Relaxed surfaces of MoTe2 (P21/m)

Miller indices refer to the conventional cell with roughly a = 6.3 Å, b = 3.5 Å, c = 14.9 Å, beta = 92.1°. A slab's termination, or an adsorbate's site, needn't be the most stable one. Unless it was free, the lattice is the bulk crystal's, which may come from another functional.

A (001) slab (4 Mo and 8 Te atoms), relaxed in r2SCAN+rVV10 with the first 4 atoms held:
12
Lattice="3.4928 0 0 0 6.3206 0 0 0 25.7705" pbc="T T F"
Te 2.62 3.032 10.793
Te 0.873 6.146 11.397
Te 0.873 2.673 14.37
Te 2.62 5.858 14.978
Te 2.62 0.83 7.294
Te 0.873 3.943 7.873
Mo 0.873 1.467 9.243
Mo 2.62 5.509 9.443
Mo 2.62 2.021 16.322
Mo 0.873 4.299 16.53
Te 0.873 0.457 17.895
Te 2.62 3.657 18.477
